Relaxed surfaces of AgTiNbO5 (P21/m)

Miller indices refer to the conventional cell with roughly a = 6.5 Å, b = 3.8 Å, c = 8.9 Å, beta = 91.1°. A slab's termination, or an adsorbate's site, needn't be the most stable one. Unless it was free, the lattice is the bulk crystal's, which may come from another functional.

A (001) slab with NH3 added as an adsorbate (Ag4H3NNb4O20Ti4), relaxed in r2SCAN with the first 8 atoms held:
36
Lattice="3.7837 6.4063 0 -3.7837 6.4063 0 0 0 22.9121" pbc="T T F"
O -1.036 2.377 6.483
O -0.862 8.789 6.482
Ag -1.396 4.528 6.561
Ag -0.508 10.939 6.56
O -0.981 6.178 7.931
O 2.867 6.173 7.939
Nb -0.954 1.737 8.142
Nb -0.944 8.148 8.14
O 0.942 1.689 8.703
O 0.941 8.078 8.747
O -0.937 3.597 9.01
O -0.969 10.002 9.013
Ti -0.947 5.235 9.628
Ti 2.827 5.232 9.637
O -2.844 5.494 10.065
O 0.94 5.511 10.084
O -0.95 7.329 10.34
O 2.836 7.331 10.335
Ti -2.838 7.617 10.795
Ti 0.945 7.614 10.794
O 0.941 2.844 11.44
O 0.945 9.25 11.411
O -0.952 4.769 11.675
O -0.954 11.159 11.692
Nb 0.938 11.172 12.239
Nb 0.928 4.672 12.254
O -2.855 6.676 12.438
O 0.985 6.651 12.505
Ag 1.151 8.435 13.798
O 0.849 4.066 13.94
O 0.944 10.62 13.959
Ag 0.21 2.091 14.354
H 2.499 6.255 14.774
H 0.276 12.274 14.934
N 3.372 6.587 15.18
H 3.25 6.575 16.186

A (001) slab with NH3 added as an adsorbate (Ag4H3NNb4O20Ti4), relaxed in r2SCAN with the first 8 atoms held:
36
Lattice="3.7837 6.4063 0 -3.7837 6.4063 0 0 0 22.9121" pbc="T T F"
O -1.036 2.377 6.483
O -0.862 8.789 6.482
Ag -1.396 4.528 6.561
Ag -0.508 10.939 6.56
O -0.981 6.178 7.931
O 2.867 6.173 7.939
Nb -0.954 1.737 8.142
Nb -0.944 8.148 8.14
O 0.942 1.684 8.699
O 0.942 8.093 8.762
O -0.941 3.596 9.019
O -0.968 10 9.014
Ti -0.953 5.232 9.642
Ti 2.825 5.228 9.644
O -2.846 5.508 10.058
O 0.934 5.514 10.081
O -0.943 7.335 10.341
O 2.83 7.33 10.334
Ti -2.84 7.593 10.752
Ti 0.944 7.599 10.804
O 0.939 2.84 11.384
O 0.97 9.184 11.578
O -0.954 4.759 11.703
O -0.963 11.128 11.671
Nb 0.918 4.643 12.267
Nb 0.906 11.073 12.291
O -2.84 6.672 12.415
O 1.011 6.612 12.475
Ag 1.008 1.85 13.847
O 0.898 4.054 13.967
Ag 1.902 7.808 13.959
O 0.833 10.756 14.005
H -0.495 3.278 15.347
H 1.673 9.852 15.351
N -1.36 2.767 15.529
H -1.369 2.439 16.485
